Relaxed point defects in MgTe (P63/mmc)

Each is one defect in a periodic cell, named by the atoms that it adds and removes. Nearby atoms may have rearranged, and its site needn't be the most stable one. Unless it was free, the lattice is the bulk crystal's, which may come from another functional.

Cu in place of one Mg atom (CuMg23Te24, charge +1, atomic moments summing to 1.4 μB), relaxed in r2SCAN+rVV10:
48
Lattice="8.3816 0 -6.8393 -4.1908 7.2587 -6.8393 4.1908 7.2587 6.8393" pbc="T T T"
Mg 4.201 7.259 -10.27
Te 4.184 4.83 -8.563
Te 2.072 8.465 -8.564
Te 6.278 8.479 -8.554
Mg 6.281 3.63 -6.848
Mg 0.008 7.249 -6.832
Mg 4.19 7.252 -6.837
Mg 2.096 10.884 -6.84
Mg 6.277 10.882 -6.84
Te 8.384 2.345 -5.226
Te -2.109 6.07 -5.182
Te 6.352 13.342 -5.222
Te 4.165 2.414 -5.103
Te 6.296 6.039 -5.144
Te 2.095 6.058 -5.133
Te 0.017 9.709 -5.088
Te 4.207 9.685 -5.13
Te 8.407 9.663 -5.105
Mg 2.07 3.633 -3.405
Mg 6.266 3.613 -3.442
Mg 8.388 7.237 -3.417
Mg -0.003 7.272 -3.424
Mg 4.192 7.254 -3.421
Mg -2.094 10.885 -3.42
Mg 2.117 10.897 -3.399
Mg 6.314 10.878 -3.435
Mg 4.192 14.514 -3.42
Te 8.365 4.801 -1.752
Te -0.026 4.845 -1.735
Te 4.177 4.824 -1.711
Te 10.491 8.444 -1.659
Te 2.088 8.472 -1.699
Te 6.288 8.452 -1.709
Te 4.217 12.094 -1.739
Te 2.033 1.168 -1.619
Te 0.002 12.166 -1.613
Mg 2.107 3.628 -0.002
Mg 0.001 7.254 -0.002
Mg 4.194 7.258 -0.004
Mg 8.377 7.26 -0.01
Mg 2.102 10.88 0.009
Mg 6.287 10.884 -0.001
Te 2.105 6.031 1.712
Te 6.313 6.047 1.724
Te 4.201 9.68 1.723
Mg 4.182 7.25 3.429
Mg 2.096 10.885 3.418
Cu 4.191 7.257 6.839

Cu in place of one Mg atom (CuMg23Te24, charge +3, atomic moments summing to 1.3 μB), relaxed in r2SCAN+rVV10:
48
Lattice="8.3816 0 -6.8393 -4.1908 7.2587 -6.8393 4.1908 7.2587 6.8393" pbc="T T T"
Mg 4.187 7.27 -10.257
Te 4.189 4.833 -8.571
Te 2.079 8.469 -8.57
Te 6.288 8.484 -8.56
Mg 6.275 3.635 -6.84
Cu -4.19 7.257 -6.84
Mg 0.02 7.26 -6.841
Mg 4.194 7.255 -6.844
Mg 2.096 10.885 -6.84
Mg 6.276 10.869 -6.845
Te 8.376 2.342 -5.239
Te -2.142 6.085 -5.232
Te 6.34 13.327 -5.235
Te 4.152 2.409 -5.092
Te 6.279 6.035 -5.147
Te 2.077 6.059 -5.138
Te 8.408 9.646 -5.095
Te 0.014 9.712 -5.081
Te 4.205 9.678 -5.135
Mg 6.248 3.62 -3.438
Mg 2.07 3.657 -3.409
Mg 8.38 7.211 -3.418
Mg 0.004 7.299 -3.422
Mg 4.192 7.255 -3.421
Mg -2.094 10.884 -3.421
Mg 2.135 10.891 -3.402
Mg 6.314 10.853 -3.432
Mg 4.191 14.513 -3.42
Te 8.371 4.797 -1.761
Te 4.178 4.833 -1.706
Te -0.024 4.863 -1.748
Te 2.106 8.475 -1.694
Te 6.308 8.451 -1.703
Te 4.233 12.099 -1.747
Te 2.045 1.183 -1.605
Te 10.525 8.424 -1.609
Te 0.006 12.17 -1.601
Mg 2.108 3.641 0.004
Mg 8.364 7.249 0
Mg 0.001 7.255 -0.002
Mg 4.189 7.256 0.004
Mg 2.108 10.875 -0.002
Mg 6.288 10.884 0
Te 2.094 6.028 1.719
Te 6.303 6.041 1.73
Te 4.193 9.677 1.73
Mg 4.196 7.241 3.416
Mg 2.096 10.884 3.419

Cu in place of one Mg atom (CuMg23Te24, atomic moments summing to 0.7 μB), relaxed in r2SCAN+rVV10:
48
Lattice="8.3816 0 -6.8393 -4.1908 7.2587 -6.8393 4.1908 7.2587 6.8393" pbc="T T T"
Mg 4.179 7.274 -10.318
Te 4.196 4.821 -8.563
Te 2.087 8.457 -8.564
Te 6.275 8.456 -8.56
Mg 4.19 7.25 -6.854
Mg -0.007 7.262 -6.867
Mg 6.309 3.631 -6.82
Mg 2.096 10.885 -6.84
Mg 6.295 10.89 -6.846
Te -2.16 6.091 -5.248
Te 6.325 13.314 -5.165
Te 4.194 2.427 -5.115
Te 8.4 2.431 -5.14
Te 2.088 6.051 -5.138
Te 6.294 6.06 -5.133
Te 0.016 9.677 -5.137
Te 4.205 9.684 -5.136
Te 8.412 9.658 -5.09
Mg -2.094 3.629 -3.421
Mg 2.097 3.608 -3.408
Mg 6.308 3.63 -3.434
Mg 8.407 7.235 -3.395
Mg -0.024 7.272 -3.445
Mg 4.191 7.255 -3.421
Mg -2.091 10.883 -3.42
Mg 2.073 10.88 -3.408
Mg 6.286 10.902 -3.433
Mg 4.192 14.511 -3.421
Te 2.056 1.196 -1.675
Te -0.027 4.849 -1.748
Te 4.177 4.827 -1.706
Te 8.369 4.828 -1.705
Te 2.089 8.45 -1.708
Te 6.294 8.458 -1.702
Te -0.016 12.075 -1.706
Te 4.189 12.082 -1.726
Te 10.546 8.422 -1.592
Cu 0.001 0.01 0.002
Mg 2.091 3.622 0.006
Mg 8.391 7.246 0.024
Mg 0.002 7.255 -0.001
Mg 4.193 7.261 0.013
Mg 2.072 10.882 -0.021
Mg 6.288 10.884 -0.001
Te 2.109 6.054 1.72
Te 6.296 6.054 1.723
Te 4.187 9.689 1.723
Mg 4.204 7.234 3.478

Cu in place of one Mg atom (CuMg23Te24, charge +2, atomic moments summing to 2 μB), relaxed in r2SCAN+rVV10:
48
Lattice="8.3816 0 -6.8393 -4.1908 7.2587 -6.8393 4.1908 7.2587 6.8393" pbc="T T T"
Mg 4.191 7.261 -10.259
Te 4.186 4.828 -8.565
Te 2.077 8.46 -8.566
Te 6.283 8.473 -8.555
Mg 6.274 3.639 -6.84
Mg 0.025 7.251 -6.836
Mg 4.185 7.26 -6.839
Mg 2.096 10.885 -6.84
Mg 6.275 10.873 -6.847
Te 8.386 2.357 -5.226
Te -2.124 6.082 -5.21
Te 6.349 13.344 -5.25
Te 4.16 2.416 -5.094
Te 6.289 6.043 -5.148
Te 2.086 6.059 -5.133
Te 0.018 9.709 -5.086
Te 4.207 9.691 -5.133
Te 8.408 9.657 -5.103
Mg 2.068 3.643 -3.405
Mg 6.264 3.607 -3.437
Mg 8.385 7.223 -3.418
Mg -0.001 7.286 -3.422
Mg 4.192 7.254 -3.421
Mg -2.094 10.884 -3.42
Mg 2.119 10.904 -3.404
Mg 6.317 10.867 -3.436
Mg 4.191 14.514 -3.419
Te 8.366 4.799 -1.755
Te 4.176 4.82 -1.707
Te -0.024 4.85 -1.739
Te 2.097 8.468 -1.695
Te 6.297 8.451 -1.709
Te 4.224 12.093 -1.748
Te 2.031 1.168 -1.589
Te 10.507 8.431 -1.632
Te -0.002 12.153 -1.614
Mg 2.109 3.638 0.007
Mg 0.002 7.254 -0.002
Mg 4.198 7.25 -0.002
Mg 8.359 7.259 -0.006
Mg 2.11 10.872 0
Mg 6.287 10.884 -0.001
Cu -0.001 14.515 -0.001
Te 2.101 6.036 1.715
Te 6.307 6.052 1.726
Te 4.198 9.681 1.725
Mg 4.193 7.249 3.419
Mg 2.096 10.885 3.418

Cu in place of one Mg atom (CuMg47Te48, charge -1), relaxed in r2SCAN+rVV10:
96
Lattice="0 0 13.6785 12.5724 7.2587 0 0 14.5174 0" pbc="T T T"
Mg 0.01 7.248 0.017
Mg 8.44 7.216 0.034
Mg 4.21 7.261 0.009
Mg 2.05 10.946 0.011
Mg 6.286 10.873 0.009
Mg 4.148 14.473 0.037
Mg 8.378 14.524 0.009
Mg 6.304 18.132 0.009
Mg 10.533 18.194 0.006
Mg 2.2 3.657 0.068
Mg 10.381 10.914 0.058
Te 6.291 6.03 1.714
Te 2.112 6.056 1.727
Te 0.01 9.667 1.732
Te 4.197 9.666 1.702
Te 8.374 9.651 1.739
Te 2.118 13.284 1.74
Te 6.304 13.291 1.714
Te 10.476 13.313 1.723
Te 4.214 16.91 1.738
Te 8.389 16.928 1.702
Te 10.47 20.54 1.735
Te 0.007 2.445 1.872
Mg 0.009 14.458 3.254
Mg 8.431 7.172 3.421
Mg 0.01 7.255 3.438
Mg 4.218 7.255 3.426
Mg 2.127 10.919 3.415
Mg 6.292 10.869 3.425
Mg 4.169 14.437 3.427
Mg 8.377 14.517 3.425
Mg 6.301 18.129 3.427
Mg 10.466 18.173 3.411
Mg 2.132 3.634 3.456
Mg 10.457 10.893 3.453
Te 4.205 4.826 5.145
Te 6.312 8.442 5.124
Te 10.49 8.44 5.137
Te 2.116 8.46 5.125
Te 0.006 12.099 5.132
Te 8.39 12.089 5.144
Te 2.104 15.702 5.138
Te 6.281 15.703 5.129
Te 10.48 15.715 5.124
Te 0.009 4.835 5.166
Te 4.226 12.054 5.179
Te 8.373 19.316 5.177
Mg 0.013 7.232 6.837
Mg 8.411 7.235 6.837
Mg 4.199 7.256 6.844
Mg 6.295 10.848 6.85
Mg 2.092 10.885 6.845
Mg 0.008 14.511 6.846
Mg 4.181 14.489 6.839
Mg 8.396 14.515 6.844
Mg 10.5 18.138 6.844
Mg 2.097 3.592 6.857
Mg 10.491 10.85 6.856
Mg 6.295 18.113 6.851
Te 0.01 9.629 8.513
Te 8.365 9.655 8.542
Te 4.22 16.91 8.541
Te 0.008 2.389 8.589
Te 2.105 6.027 8.568
Te 6.282 6.028 8.551
Te 4.181 9.663 8.568
Te 2.092 13.295 8.567
Te 6.31 13.285 8.551
Te 10.483 13.287 8.566
Te 8.403 16.924 8.566
Te 10.495 20.548 8.568
Mg 8.355 7.213 10.225
Mg 4.233 14.468 10.228
Mg 2.144 3.598 10.263
Mg 0.012 7.25 10.26
Mg 4.198 7.257 10.273
Mg 2.038 10.872 10.281
Mg 6.28 10.866 10.269
Mg 10.445 10.86 10.259
Mg 8.389 14.522 10.271
Mg 6.306 18.124 10.27
Mg 10.549 18.124 10.28
Mg 0.008 14.5 10.426
Te 0.011 4.784 11.994
Te 4.218 4.841 11.982
Te 2.104 8.449 11.99
Te 6.31 8.452 11.979
Te 10.426 8.48 11.952
Te 0.007 12.09 11.952
Te 4.187 12.078 11.964
Te 8.372 12.108 11.978
Te 2.165 15.74 11.955
Te 6.274 15.709 11.981
Te 10.49 15.702 11.988
Te 8.4 19.34 11.96
Cu 0.008 2.089 13.053

As in place of one Te atom (AsMg48Te47, charge -1), relaxed in r2SCAN+rVV10:
96
Lattice="0 0 13.6785 12.5724 7.2587 0 0 14.5174 0" pbc="T T T"
Mg 6.262 3.623 0.004
Mg 4.17 7.243 0.004
Mg 0.001 7.252 0.008
Mg 8.387 7.264 0.007
Mg 2.091 10.914 0.003
Mg 6.311 10.881 0.003
Mg 4.185 14.521 0.006
Mg 8.401 14.501 0.002
Mg 10.481 18.172 0.004
Mg 0.001 0.238 0.118
Mg 1.891 3.514 0.115
Mg 10.681 10.77 0.116
As -0.001 2.421 1.712
Te 4.174 2.413 1.709
Te 2.084 6.041 1.712
Te 6.282 6.05 1.711
Te 10.478 6.065 1.708
Te -0.001 9.684 1.711
Te 4.19 9.68 1.71
Te 8.394 9.674 1.711
Te 2.095 13.324 1.71
Te 6.29 13.308 1.711
Te 10.488 13.297 1.709
Te 8.378 16.937 1.71
Mg 0 0.235 3.305
Mg 1.893 3.513 3.306
Mg 10.681 10.771 3.305
Mg 6.26 3.622 3.417
Mg 4.171 7.244 3.418
Mg 0 7.251 3.413
Mg 8.388 7.263 3.414
Mg 2.091 10.914 3.418
Mg 6.31 10.881 3.418
Mg 4.185 14.523 3.414
Mg 8.402 14.501 3.418
Mg 10.481 18.174 3.417
Te 2.093 1.214 5.143
Te -0.001 4.836 5.146
Te 4.157 4.821 5.105
Te 8.37 4.842 5.128
Te 2.085 8.479 5.127
Te 6.283 8.458 5.127
Te 10.48 8.47 5.145
Te 0.001 12.137 5.1
Te 4.203 12.102 5.127
Te 8.416 12.077 5.104
Te 6.292 15.717 5.128
Te 10.488 15.737 5.126
Mg 0 0 6.819
Mg 2.095 3.63 6.821
Mg 6.267 3.633 6.83
Mg 4.183 7.244 6.83
Mg -0.001 7.267 6.84
Mg 8.372 7.255 6.84
Mg 2.083 10.904 6.83
Mg 6.304 10.891 6.83
Mg 10.475 10.889 6.82
Mg 4.198 14.514 6.84
Mg 8.388 14.5 6.829
Mg 10.488 18.162 6.829
Te 6.279 6.047 8.549
Te 10.478 6.056 8.549
Te 12.569 9.678 8.55
Te 6.287 13.306 8.55
Te 10.477 13.305 8.549
Te 8.38 16.936 8.549
Te 12.57 16.939 8.549
Te 4.185 2.42 8.55
Te 2.092 6.045 8.55
Te 4.189 9.681 8.55
Te 8.385 9.679 8.55
Te 2.089 13.313 8.55
Mg -0.001 -0.001 10.281
Mg 2.095 3.63 10.28
Mg 6.268 3.633 10.269
Mg 4.182 7.243 10.27
Mg -0.001 7.268 10.259
Mg 8.372 7.256 10.259
Mg 2.082 10.903 10.27
Mg 6.304 10.891 10.27
Mg 10.476 10.889 10.28
Mg 4.198 14.514 10.26
Mg 8.388 14.501 10.27
Mg 10.488 18.162 10.269
Te 2.093 1.212 11.956
Te -0.001 4.837 11.954
Te 4.157 4.82 11.996
Te 8.371 4.842 11.971
Te 2.086 8.479 11.972
Te 6.28 8.458 11.972
Te 10.48 8.469 11.956
Te 0 12.137 11.999
Te 4.204 12.101 11.972
Te 8.417 12.078 11.995
Te 6.291 15.718 11.973
Te 10.488 15.736 11.973

As in place of one Te atom (AsMg48Te47, charge +1), relaxed in r2SCAN+rVV10:
96
Lattice="0 0 13.6785 12.5724 7.2587 0 0 14.5174 0" pbc="T T T"
Mg 10.625 11 0.035
As 0.25 3.256 1.701
Te 1.585 5.684 1.703
Te 6.224 6.073 1.702
Te 10.515 6.096 1.702
Te 4.162 9.613 1.701
Te 8.455 9.703 1.698
Te 6.223 13.288 1.702
Te 2.033 13.357 1.702
Te 10.325 13.419 1.702
Te 4.203 16.924 1.702
Te 12.563 16.913 1.706
Te 8.356 16.991 1.703
Mg 6.279 3.63 3.41
Mg 8.386 7.308 3.407
Mg 2.074 10.861 3.417
Mg 6.321 10.867 3.408
Mg 10.623 10.999 3.37
Mg 4.193 14.518 3.413
Mg 8.29 14.55 3.421
Mg 10.469 18.138 3.416
Mg 4.292 7.292 3.522
Mg 12.427 14.512 3.471
Mg 2.129 3.452 3.56
Mg 0.004 14.321 3.551
Te 10.543 8.504 5.032
Te 4.178 4.828 5.106
Te 8.382 4.869 5.101
Te 2.088 8.418 5.068
Te 4.185 12.072 5.09
Te 8.382 12.091 5.098
Te 6.259 15.731 5.144
Te 10.423 15.745 5.137
Te 6.317 8.481 5.164
Te 12.549 12.133 5.25
Te 2.076 15.655 5.157
Te 12.56 19.278 5.188
Mg 6.284 3.644 6.833
Mg 8.402 7.257 6.824
Mg 2.133 10.851 6.837
Mg 6.306 10.907 6.828
Mg 10.468 10.903 6.832
Mg 4.185 14.476 6.844
Mg 8.362 14.487 6.825
Mg 2.086 3.618 6.873
Mg 4.168 7.243 6.852
Mg 12.539 7.245 6.866
Mg 12.542 14.531 6.86
Mg 10.427 18.118 6.851
Te 6.283 6.047 8.539
Te 10.454 6.044 8.542
Te 2.095 6.052 8.541
Te 0.006 9.668 8.543
Te 4.204 9.664 8.54
Te 8.408 9.663 8.54
Te 12.558 9.655 8.541
Te 2.088 13.277 8.542
Te 6.269 13.293 8.54
Te 10.419 13.326 8.54
Te 4.186 16.923 8.541
Te 8.35 16.93 8.542
Mg 2.086 3.617 10.21
Mg 6.285 3.646 10.248
Mg 4.169 7.244 10.225
Mg 12.541 7.246 10.219
Mg 2.132 10.849 10.247
Mg 4.187 14.476 10.239
Mg 12.542 14.531 10.225
Mg 10.428 18.117 10.236
Mg 8.403 7.255 10.255
Mg 6.307 10.911 10.251
Mg 10.471 10.903 10.25
Mg 8.365 14.488 10.257
Te 12.551 12.134 11.835
Te 6.32 8.483 11.913
Te 2.079 15.655 11.927
Te 6.263 15.731 11.937
Te 12.561 19.277 11.899
Te 4.18 4.831 11.975
Te 8.382 4.868 11.982
Te 2.089 8.417 12.015
Te 10.545 8.504 12.048
Te 4.184 12.07 11.99
Te 8.384 12.091 11.981
Te 10.425 15.745 11.95
Mg 2.132 3.456 13.522
Mg 0.006 14.324 13.534
Mg 4.301 7.297 13.554
Mg 12.43 14.513 13.616
Mg 6.28 3.63 13.671
Mg 8.389 7.307 13.672
Mg 2.073 10.859 13.667
Mg 6.322 10.871 13.672
Mg 4.196 14.518 13.668
Mg 8.291 14.55 13.663
Mg 10.472 18.138 13.67
